Relaxed point defects in SnO (P4/nmm)

Each is one defect in a periodic cell, named by the atoms that it adds and removes. Nearby atoms may have rearranged, and its site needn't be the most stable one. Unless it was free, the lattice is the bulk crystal's, which may come from another functional.

Na in place of one Sn atom (NaO24Sn23, charge -1), loosely relaxed in r2SCAN+rVV10:
48
Lattice="7.5882 -3.7941 4.7675 3.7941 7.5882 -4.7675 -3.7941 7.5882 4.7675" pbc="T T T"
Sn 2.831 2.815 -1.13
Sn 2.876 6.664 -1.131
Sn 6.651 6.697 -1.13
Sn 2.86 10.413 -1.13
O 0.968 2.965 -0.072
O 6.662 4.79 -0.052
O 0.951 14.112 -0.062
O 8.486 2.816 0.036
O 4.785 2.893 0.017
O 10.313 4.741 -0.041
O 2.906 4.793 -0.008
O 0.968 6.637 -0.033
O 4.77 6.676 0.041
O 0.956 10.44 -0.022
O 4.74 10.402 0.048
O 2.845 8.534 0.054
O 6.639 8.565 0.083
Na 0.958 0.955 1.008
Sn 4.722 0.952 1.138
Sn 0.963 4.721 1.118
Sn 4.774 4.756 1.141
Sn 8.551 4.756 1.133
Sn 0.955 12.357 1.132
Sn 0.935 8.536 1.159
Sn 4.744 8.544 1.229
Sn 6.677 -0.981 3.64
Sn 2.82 2.81 3.636
Sn 6.64 2.833 3.595
Sn 2.805 6.619 3.615
Sn -0.976 6.677 3.636
Sn 6.621 6.651 3.627
Sn 2.843 10.431 3.61
Sn 6.655 10.459 3.665
O 4.726 2.849 4.736
O 2.828 4.692 4.745
O -0.822 8.545 4.707
O 2.816 8.515 4.743
O 4.716 -0.888 4.778
O 6.625 0.978 4.774
O -0.91 4.697 4.753
O 6.634 4.742 4.765
O 0.96 6.595 4.799
O 4.704 6.612 4.768
O 6.592 8.509 4.81
Sn 4.768 0.968 5.938
Sn 0.941 4.732 5.933
Sn 4.731 4.729 5.907
Sn 4.704 8.523 5.925

Na in place of one Sn atom (NaO24Sn23, charge +1), loosely relaxed in r2SCAN+rVV10:
48
Lattice="7.5882 -3.7941 4.7675 3.7941 7.5882 -4.7675 -3.7941 7.5882 4.7675" pbc="T T T"
Sn 3.018 3.085 -1.363
Sn 6.512 6.734 -1.112
Sn 2.79 6.754 -1.073
Sn 2.877 10.413 -1.129
O 0.923 14.093 -0.173
O 4.747 2.902 -0.091
O 2.734 4.781 -0.076
O 0.923 10.506 -0.081
O 6.6 4.847 -0.024
O 10.328 4.815 -0.032
O 2.918 0.846 0.11
O 1.999 2.024 0.111
O 8.485 2.909 0.058
O 0.92 6.716 0.121
O 4.632 6.664 0.096
O 2.787 8.602 0.104
O 4.726 10.425 0.108
O 6.577 8.535 0.182
Sn 4.823 1.012 1.145
Sn 4.727 4.754 1.149
Sn 8.519 4.809 1.137
Sn 0.928 12.378 1.054
Sn 0.975 4.897 1.246
Sn 0.878 8.667 1.174
Na 0.767 0.668 1.266
Sn 4.691 8.577 1.303
Sn 6.499 -1.028 3.543
Sn 6.678 2.833 3.615
Sn -1.002 6.609 3.585
Sn 2.807 6.656 3.605
Sn 6.572 6.686 3.584
Sn 2.891 10.504 3.586
Sn 6.612 10.5 3.626
Sn 2.797 2.764 3.669
O 4.677 -0.847 4.629
O 4.805 2.741 4.736
O -0.889 4.732 4.723
O 2.822 4.697 4.725
O 6.615 4.79 4.718
O 2.843 8.576 4.698
O 6.859 0.771 4.759
O 4.667 6.633 4.762
O 0.928 6.702 4.778
O 6.543 8.549 4.765
Sn 4.773 0.914 5.92
Sn 4.736 4.733 5.879
Sn 0.945 4.776 5.913
Sn 4.706 8.563 5.905

Na in place of one Sn atom (NaO24Sn23, charge -1), relaxed in HSE06:
48
Lattice="7.5882 -3.7941 4.7675 3.7941 7.5882 -4.7675 -3.7941 7.5882 4.7675" pbc="T T T"
Sn 2.831 2.815 -1.126
Sn 2.866 6.655 -1.117
Sn 6.655 6.686 -1.116
Sn 2.851 10.422 -1.118
O 0.969 2.975 -0.073
O 0.951 14.1 -0.067
O 8.485 2.817 0.035
O 4.786 2.893 0.017
O 10.303 4.741 -0.048
O 2.905 4.793 -0.003
O 6.658 4.789 -0.047
O 0.964 6.641 -0.032
O 4.767 6.677 0.038
O 2.845 8.534 0.047
O 0.951 10.437 -0.022
O 4.741 10.403 0.042
O 2.886 12.283 -0.007
O 6.64 8.565 0.075
Na 0.958 0.952 1.026
Sn 4.732 0.951 1.13
Sn 0.958 4.728 1.112
Sn 4.771 4.755 1.137
Sn 8.546 4.754 1.127
Sn 0.934 8.535 1.148
Sn 0.952 12.351 1.127
Sn 4.745 8.546 1.218
Sn 6.678 -0.98 3.643
Sn 2.827 2.817 3.646
Sn 6.64 2.833 3.6
Sn 2.808 6.621 3.621
Sn -0.975 6.673 3.643
Sn 6.62 6.651 3.631
Sn 2.844 10.432 3.621
Sn 6.656 10.458 3.665
O 4.726 2.851 4.739
O 2.83 4.694 4.747
O -0.81 8.544 4.703
O 2.821 8.514 4.742
O 4.715 -0.887 4.78
O 6.623 0.98 4.773
O 6.633 4.742 4.763
O 0.966 6.594 4.797
O 4.704 6.612 4.77
O 6.592 8.507 4.807
Sn 4.768 0.968 5.93
Sn 0.943 4.734 5.926
Sn 4.734 4.732 5.898
Sn 4.708 8.527 5.917

Na in place of one Sn atom (NaO24Sn23, atomic moments summing to 0.9 μB), loosely relaxed in HSE06:
48
Lattice="7.5882 -3.7941 4.7675 3.7941 7.5882 -4.7675 -3.7941 7.5882 4.7675" pbc="T T T"
Sn 2.824 2.821 -1.119
Sn 2.853 6.643 -1.137
Sn 6.673 6.678 -1.124
Sn 2.839 10.43 -1.13
O 0.948 2.989 -0.083
O 10.283 4.739 -0.065
O 0.945 14.099 -0.071
O 8.473 2.8 0.021
O 4.778 2.899 0.021
O 2.898 4.789 0.001
O 6.669 4.775 -0.049
O 0.945 6.638 -0.035
O 4.767 6.671 0.004
O 2.834 8.526 0.018
O 0.948 10.437 -0.018
O 4.728 10.402 0.019
Na 0.942 0.957 0.981
Sn 4.729 0.957 1.137
Sn 0.946 4.733 1.111
Sn 8.544 4.742 1.122
Sn 4.773 4.765 1.13
Sn 0.938 8.536 1.135
Sn 0.945 12.352 1.12
Sn 4.741 8.542 1.18
Sn 6.655 -0.97 3.648
Sn 2.835 2.836 3.636
Sn 6.625 2.836 3.605
Sn 2.788 6.616 3.624
Sn 6.619 6.65 3.625
Sn 2.832 10.429 3.621
Sn -0.977 6.676 3.656
Sn 6.65 10.457 3.659
O 2.802 8.509 4.738
O -0.806 8.552 4.712
O 4.717 -0.89 4.804
O 2.852 0.985 4.816
O 6.609 0.988 4.773
O 4.729 2.872 4.751
O -0.912 4.705 4.753
O 2.827 4.706 4.76
O 6.644 4.746 4.759
O 0.948 6.599 4.811
O 4.694 6.614 4.752
O 6.591 8.501 4.799
Sn 4.756 0.976 5.932
Sn 0.935 4.726 5.924
Sn 4.737 4.744 5.904
Sn 4.703 8.521 5.904

Na in place of one Sn atom (NaO24Sn23, charge +1), loosely relaxed in HSE06:
48
Lattice="7.5882 -3.7941 4.7675 3.7941 7.5882 -4.7675 -3.7941 7.5882 4.7675" pbc="T T T"
Sn 3.033 3.093 -1.349
Sn 2.788 6.741 -1.068
Sn 6.521 6.72 -1.105
Sn 2.86 10.431 -1.123
O 0.916 14.075 -0.174
O 4.752 2.908 -0.09
O 2.726 4.778 -0.076
O 10.302 4.817 -0.052
O 0.919 10.507 -0.074
O 6.601 4.846 -0.018
O 2.926 0.842 0.119
O 2.033 1.999 0.104
O 8.479 2.908 0.059
O 0.92 6.717 0.115
O 4.63 6.659 0.087
O 2.785 8.601 0.083
O 4.722 10.431 0.086
O 6.575 8.54 0.162
Sn 4.836 1.009 1.139
Sn 4.734 4.758 1.146
Sn 8.521 4.798 1.13
Sn 0.922 12.372 1.055
Sn 0.97 4.908 1.236
Sn 0.881 8.665 1.166
Na 0.753 0.678 1.272
Sn 4.692 8.585 1.277
Sn 6.483 -1.017 3.545
Sn 6.668 2.835 3.623
Sn -1 6.603 3.6
Sn 2.813 6.655 3.62
Sn 6.57 6.685 3.6
Sn 2.892 10.502 3.589
Sn 6.607 10.497 3.627
Sn 2.805 2.787 3.667
O 4.674 -0.832 4.635
O 4.81 2.738 4.739
O -0.89 4.735 4.735
O 2.829 4.694 4.732
O 6.611 4.789 4.723
O 2.847 8.578 4.696
O 6.876 0.758 4.758
O 4.667 6.634 4.772
O 0.943 6.697 4.789
O 6.539 8.544 4.768
Sn 4.758 0.925 5.916
Sn 4.734 4.742 5.884
Sn 0.95 4.771 5.906
Sn 4.704 8.564 5.903
